Relaxed structures: P42/mnm CoGa3(111) on P63/mmc Sr(0001)

1 cell of CoGa3(111) on 4 of Sr(0001), with [10-1] along [11-20]; the film is strained by −1.9% and −3.9% in the plane and +2.1% along its normal. The learned potential PET-MAD placed the film on the substrate, for up to three pairs of terminations. DFT then relaxed up to 6 Å on each side of the interface, with the rest of the substrate held and the rest of the film rigid, and the same atoms of each slab alone.

The interface (16 Co, 48 Ga and 16 Sr atoms), relaxed in r2SCAN+rVV10:
80
Lattice="8.5509 0 0 -4.2755 7.4053 0 0 0 40.32" pbc="T T F"
Sr 0.009 2.471 6.938
Sr 4.285 2.471 6.938
Sr -2.129 6.174 6.938
Sr 2.147 6.174 6.938
Sr 2.146 1.243 10.387
Sr 6.421 1.243 10.387
Sr 0.008 4.946 10.387
Sr 4.284 4.946 10.387
Sr 0.04 2.459 13.709
Sr -2.132 6.218 13.713
Sr 2.243 6.236 14.017
Sr 4.358 2.52 14.072
Sr -0.311 4.771 16.973
Sr 1.856 1.091 17.321
Sr 6.267 1.141 18.079
Sr 4.101 4.885 18.079
Ga 0.482 2.842 19.483
Ga -1.618 6.431 19.495
Ga 0.993 5.514 19.655
Ga 0.212 0.155 19.934
Ga 4.055 0.889 20.582
Ga 2.777 3.163 20.62
Ga -1.39 4.14 20.829
Co 5.083 2.955 20.872
Ga 4.646 5.176 21.326
Ga 6.749 1.438 21.351
Co 0.89 3.997 21.706
Co -0.374 6.23 21.676
Ga 1.959 6.09 22
Co 3.91 7.212 22.306
Ga 0.574 1.929 22.557
Ga -2.324 6.982 22.563
Ga 4.986 2.918 23.203
Ga 4.495 0.258 23.376
Ga 2.416 3.808 23.409
Ga -0.306 4.809 23.572
Ga 7.068 0.7 24.24
Ga 4.165 5.779 24.208
Co 0.858 0.524 24.574
Ga 2.806 1.641 25.061
Co 5.169 1.484 25.257
Ga 0.224 2.626 25.268
Co 3.832 3.772 25.27
Ga -1.91 6.334 25.268
Ga 6.184 3.618 25.456
Co -0.423 4.723 25.955
Ga 1.914 4.603 26.227
Ga 0.577 6.846 26.253
Ga 0.577 0.381 26.921
Ga 6.592 1.375 27.103
Ga 4.459 5.064 27.104
Ga 4.048 2.346 27.275
Ga -0.212 3.3 27.948
Ga -1.546 5.551 27.967
Co 0.79 5.419 28.244
Ga 2.729 6.538 28.701
Co -0.525 1.248 28.915
Co -3.474 6.365 28.907
Ga 4.408 0.105 28.977
Ga 2.279 3.804 28.967
Ga 1.837 1.081 29.16
Co 3.78 2.208 29.632
Ga 6.121 2.009 29.998
Ga 4.758 4.343 30.003
Ga 0.578 5.291 30.555
Ga 0.096 2.517 30.766
Ga -2.059 6.251 30.752
Ga 3.919 7.218 30.943
Ga 4.018 0.827 31.763
Ga 2.702 3.104 31.77
Co 5.04 2.939 31.909
Co 0.698 3.928 32.444
Co -0.549 6.087 32.443
Ga -1.62 4.029 32.647
Ga 6.36 1.31 32.96
Ga 4.286 4.897 32.962
Ga 1.752 5.976 33.112
Co 3.796 7.16 33.223
Ga 0.474 1.877 33.44
Ga -2.442 6.929 33.414

The strained slab of P42/mnm CoGa3(111) alone (16 Co and 48 Ga atoms), relaxed in r2SCAN+rVV10:
64
Lattice="8.5509 0 0 -4.2755 7.4053 0 0 0 28" pbc="T T F"
Ga 0.684 5.337 7.034
Ga 0.16 2.828 7.223
Ga -1.74 6.175 7.202
Ga 0.789 0.472 7.625
Ga 4.048 0.886 8.315
Ga 2.772 3.139 8.311
Ga 6.738 1.353 8.647
Co 5.053 2.939 8.566
Ga 4.523 5.204 8.616
Ga -1.523 4.098 8.933
Co 0.859 3.966 9.301
Ga 1.953 6.072 9.281
Co -0.401 6.211 9.28
Co 3.892 7.207 9.744
Ga 0.559 1.91 10.178
Ga -2.357 6.943 10.166
Ga 4.943 2.882 10.826
Ga 4.558 0.186 10.983
Ga 2.409 3.869 10.992
Ga -0.211 4.848 11.213
Ga 7.054 0.686 11.746
Ga 4.126 5.779 11.727
Co 0.827 0.499 12.141
Ga 2.789 1.628 12.622
Co 5.157 1.473 12.843
Ga 0.211 2.615 12.853
Co 3.819 3.76 12.856
Ga -1.923 6.323 12.853
Ga 6.171 3.607 13.041
Co -0.436 4.712 13.54
Ga 1.901 4.592 13.812
Ga 0.564 6.835 13.839
Ga 0.565 0.369 14.506
Ga 6.579 1.364 14.689
Ga 4.446 5.053 14.689
Ga 4.035 2.335 14.86
Ga -0.225 3.288 15.534
Ga -1.559 5.54 15.553
Co 0.777 5.408 15.829
Ga 2.716 6.527 16.287
Co -0.538 1.237 16.5
Co -3.486 6.354 16.492
Ga 4.395 0.094 16.562
Ga 2.266 3.793 16.552
Ga 1.824 1.07 16.745
Co 3.767 2.197 17.218
Ga 6.109 1.997 17.583
Ga 4.745 4.331 17.589
Ga 0.566 5.28 18.14
Ga -2.072 6.24 18.338
Ga 0.083 2.505 18.352
Ga 3.906 7.207 18.528
Ga 4.005 0.816 19.348
Ga 2.69 3.092 19.356
Co 5.027 2.927 19.494
Co 0.685 3.917 20.029
Co -0.562 6.076 20.028
Ga -1.633 4.018 20.233
Ga 6.348 1.299 20.545
Ga 4.273 4.886 20.547
Ga 1.739 5.965 20.697
Co 3.783 7.149 20.809
Ga 0.461 1.865 21.025
Ga -2.455 6.917 21

The interface (16 Co, 48 Ga and 16 Sr atoms), relaxed in r2SCAN+rVV10:
80
Lattice="8.5509 0 0 -4.2755 7.4053 0 0 0 40.32" pbc="T T F"
Sr 0.009 2.471 6.924
Sr 4.285 2.471 6.924
Sr -2.129 6.174 6.924
Sr 2.147 6.174 6.924
Sr 2.146 1.243 10.373
Sr 6.421 1.243 10.373
Sr 0.008 4.946 10.373
Sr 4.284 4.946 10.373
Sr 4.346 2.414 13.835
Sr -2.126 6.128 13.769
Sr 0.093 2.497 13.94
Sr 2.194 6.265 13.93
Sr 4.195 4.68 17.285
Sr -0.013 5.181 17.332
Sr 2.291 0.977 17.498
Sr 6.767 1.616 17.954
Ga 2.288 6.188 19.149
Ga 1.792 3.541 19.252
Ga -2.425 4.444 19.836
Ga -3.881 6.824 19.997
Ga 4.7 0.438 20.236
Co -1.597 6.607 20.206
Ga 0.105 5.086 20.633
Ga 2.234 1.414 20.727
Co 6.999 0.221 21.023
Ga -0.486 2.323 21.005
Co 5.727 2.477 20.965
Co 1.437 3.421 21.705
Ga 3.783 3.293 21.777
Ga 2.387 5.579 21.954
Ga -1.72 6.571 22.538
Ga -2.156 3.905 22.634
Ga 0.004 0.132 22.704
Ga 5.872 1.102 22.896
Ga 1.746 2.02 23.561
Ga 0.346 4.331 23.576
Co 2.703 4.181 23.906
Ga 4.653 5.299 24.338
Ga 4.244 2.61 24.546
Co 1.384 0.01 24.598
Co -1.551 5.136 24.566
Ga 2.095 6.296 24.594
Ga -0.54 7.259 24.851
Co 5.687 0.978 25.275
Ga 8.024 0.858 25.547
Ga 6.687 3.101 25.574
Ga 2.412 4.041 26.241
Ga 2.018 1.319 26.425
Ga -0.124 5.036 26.424
Ga -2.668 6.007 26.595
Ga 4.564 1.807 27.288
Ga 1.623 6.96 27.269
Co 6.9 1.674 27.565
Ga 0.286 2.783 28.061
Ga 8.408 0.068 28.196
Co 2.635 2.61 28.249
Ga 6.259 3.778 28.202
Co 1.3 4.91 28.255
Ga 3.654 4.734 28.499
Co -2.925 5.876 28.9
Ga 2.342 0.597 29.382
Ga -0.582 5.684 29.378
Ga 6.673 1.54 29.919
Ga 4.038 2.491 30.105
Ga 1.904 6.182 30.113
Ga 1.457 3.463 30.292
Ga 5.871 4.427 30.778
Ga 4.495 6.79 30.794
Co -1.745 6.555 31.292
Co 6.856 0.129 31.843
Co 5.54 2.412 31.841
Ga 4.485 0.283 31.954
Ga 1.816 1.101 32.441
Ga -0.408 4.972 32.44
Ga -0.719 2.216 32.491
Co 1.298 3.379 32.555
Ga 3.56 3.124 32.797
Ga 2.204 5.468 32.814
Ga 5.765 4.467 33.392
Ga 4.451 6.732 33.423

The strained slab of P42/mnm CoGa3(111) alone (16 Co and 48 Ga atoms), relaxed in r2SCAN+rVV10:
64
Lattice="8.5509 0 0 -4.2755 7.4053 0 0 0 28" pbc="T T F"
Ga 2.543 5.608 6.976
Ga 3.846 3.403 7.145
Ga -2.382 4.542 7.614
Ga -3.781 6.891 7.607
Ga 4.768 0.405 7.916
Ga 0.21 5.08 7.909
Co -1.519 6.638 7.865
Ga 2.235 1.475 7.989
Ga -0.472 2.313 8.454
Co 7.054 0.175 8.569
Co 5.719 2.494 8.572
Co 1.491 3.424 9.115
Ga 2.458 5.548 9.598
Ga 3.809 3.147 9.679
Ga -1.67 6.552 10.127
Ga 0.03 0.101 10.276
Ga -2.101 3.816 10.29
Ga 5.923 1.064 10.482
Ga 0.37 4.335 11.031
Ga 1.693 2.011 11.05
Co 2.688 4.138 11.521
Ga 4.668 5.264 11.947
Co -1.513 5.1 12.141
Ga 4.199 2.551 12.243
Ga 2.077 6.253 12.187
Co -2.868 7.398 12.155
Ga -0.529 7.223 12.462
Co 5.706 0.938 12.863
Ga 8.044 0.818 13.135
Ga 6.707 3.061 13.162
Ga 2.431 4.001 13.829
Ga 2.037 1.278 14.012
Ga -0.105 4.995 14.011
Ga -2.649 5.966 14.183
Ga 4.583 1.766 14.876
Ga 1.642 6.92 14.856
Co 6.919 1.633 15.152
Ga 0.305 2.743 15.649
Ga 8.427 0.027 15.784
Co 2.654 2.569 15.837
Ga 6.279 3.738 15.79
Co 1.319 4.869 15.842
Ga 3.673 4.694 16.087
Co -2.905 5.836 16.488
Ga 2.362 0.556 16.97
Ga -0.563 5.644 16.966
Ga 6.692 1.5 17.506
Ga 4.057 2.451 17.693
Ga 1.923 6.142 17.7
Ga 1.476 3.423 17.88
Ga 5.89 4.386 18.366
Ga 4.514 6.749 18.382
Co -1.726 6.514 18.88
Co 6.875 0.089 19.43
Co 5.559 2.372 19.429
Ga 4.504 0.243 19.541
Ga 1.835 1.06 20.029
Ga -0.389 4.931 20.028
Ga -0.7 2.176 20.079
Co 1.317 3.339 20.142
Ga 3.579 3.083 20.385
Ga 2.224 5.428 20.401
Ga 5.784 4.427 20.98
Ga 4.47 6.692 21.01

The interface (16 Co, 48 Ga and 16 Sr atoms), relaxed in r2SCAN+rVV10:
80
Lattice="8.5509 0 0 -4.2755 7.4053 0 0 0 40.32" pbc="T T F"
Sr 0.009 2.471 6.837
Sr 4.285 2.471 6.837
Sr -2.129 6.174 6.837
Sr 2.147 6.174 6.837
Sr 2.146 1.243 10.285
Sr 6.421 1.243 10.285
Sr 0.008 4.946 10.285
Sr 4.284 4.946 10.285
Sr 4.331 2.467 13.668
Sr -0.063 2.433 13.767
Sr -2.173 6.082 13.762
Sr 2.074 6.107 13.951
Sr 2.297 1.269 16.833
Sr 6.383 1.056 17.685
Sr -0.243 4.724 17.722
Sr 4.179 4.886 17.68
Ga 0.493 1.723 19.372
Ga -2.481 6.852 19.362
Co 2.881 1.564 19.621
Ga 4.859 2.728 19.994
Ga 2.21 3.727 19.97
Ga 0.135 7.311 19.971
Co -1.359 2.585 20.423
Co -2.622 4.816 20.409
Ga -0.352 4.635 20.799
Co 1.595 5.771 20.924
Ga 6.844 0.464 21.095
Ga 3.901 5.546 21.08
Ga 2.834 1.556 21.946
Ga 0.189 2.291 22.093
Ga -2.107 6.287 22.09
Ga 6.085 3.437 22.332
Ga 1.879 4.357 22.869
Ga 0.519 6.678 22.893
Co 2.856 6.495 23.205
Ga 0.522 0.208 23.802
Ga 6.534 1.211 23.894
Ga 4.386 4.915 23.897
Co 2.911 0.064 23.95
Co 1.577 2.347 23.963
Ga 3.92 2.178 24.254
Co 5.866 3.298 24.654
Ga -0.335 3.184 24.909
Ga -1.672 5.427 24.936
Ga 2.604 6.367 25.603
Ga 2.21 3.645 25.786
Ga 0.067 7.362 25.785
Ga 1.799 0.928 25.957
Ga 6.09 1.881 26.63
Ga 4.756 4.133 26.65
Co -1.459 4 26.926
Ga 0.478 5.109 27.423
Ga 0.029 2.396 27.619
Co 2.833 4.952 27.609
Ga -2.112 6.094 27.619
Co 1.495 7.239 27.622
Ga 3.848 7.085 27.807
Co 1.532 0.795 28.306
Ga 3.868 0.598 28.709
Ga 2.522 2.922 28.707
Ga -1.689 3.869 29.252
Ga 4.25 4.826 29.44
Ga 6.372 1.12 29.457
Ga 1.721 5.83 29.629
Ga 0.421 1.709 30.29
Ga -2.506 6.782 30.287
Co 2.74 1.496 30.649
Co 7.024 2.495 31.16
Ga 4.67 2.611 31.241
Co 5.75 4.705 31.161
Ga 2.094 3.506 31.716
Ga -0.437 4.593 31.655
Ga -0.119 7.338 31.721
Co 1.562 5.754 31.889
Ga 3.844 5.564 32.147
Ga 6.804 0.423 32.169
Ga 1.781 0.936 32.826
Ga -0.165 2.388 33.245
Ga -2.213 5.928 33.249
Ga 6.02 3.383 33.487

The strained slab of P42/mnm CoGa3(111) alone (16 Co and 48 Ga atoms), relaxed in r2SCAN+rVV10:
64
Lattice="8.5509 0 0 -4.2755 7.4053 0 0 0 28" pbc="T T F"
Ga 0.512 1.81 6.961
Ga -2.393 6.798 6.967
Co 2.787 1.498 7.217
Ga 4.833 2.696 7.269
Ga 2.335 3.774 7.425
Ga 0.257 7.383 7.391
Ga -0.312 4.647 7.716
Co -1.4 2.598 7.949
Co -2.632 4.745 7.944
Co 1.558 5.742 8.502
Ga 6.855 0.444 8.578
Ga 3.899 5.555 8.574
Ga 2.687 1.459 9.466
Ga 0.148 2.459 9.61
Ga -1.964 6.153 9.604
Ga 6.003 3.374 9.826
Ga 1.872 4.348 10.383
Ga 0.521 6.681 10.412
Co 2.856 6.484 10.734
Ga 0.521 0.194 11.237
Ga 6.522 1.18 11.424
Ga 4.357 4.899 11.422
Co 2.882 0.03 11.473
Co 1.548 2.325 11.475
Ga 3.881 2.138 11.793
Co 5.828 3.268 12.154
Ga -0.372 3.15 12.433
Ga -1.709 5.393 12.459
Ga 2.566 6.333 13.127
Ga 2.172 3.611 13.31
Ga 0.03 7.327 13.309
Ga 1.762 0.893 13.481
Ga 6.053 1.846 14.154
Ga 4.718 4.098 14.173
Co -1.497 3.966 14.45
Ga 0.44 5.075 14.947
Ga -0.008 2.362 15.143
Co 2.795 4.918 15.133
Ga -2.15 6.06 15.143
Co 1.458 7.205 15.146
Ga 3.81 7.051 15.331
Co 1.495 0.761 15.83
Ga 3.83 0.564 16.233
Ga 2.484 2.888 16.231
Ga -1.727 3.835 16.776
Ga 6.335 1.086 16.981
Ga 4.213 4.792 16.963
Ga 1.683 5.796 17.153
Ga 0.383 1.675 17.814
Ga -2.544 6.748 17.811
Co 2.703 1.462 18.173
Co 6.986 2.461 18.684
Co 5.713 4.67 18.685
Ga 4.632 2.577 18.765
Ga 2.057 3.472 19.24
Ga -0.474 4.559 19.179
Ga -0.156 7.304 19.245
Co 1.525 5.72 19.413
Ga 6.766 0.389 19.693
Ga 3.807 5.529 19.671
Ga 1.744 0.902 20.35
Ga -0.202 2.353 20.769
Ga -2.25 5.893 20.773
Ga 5.983 3.349 21.011
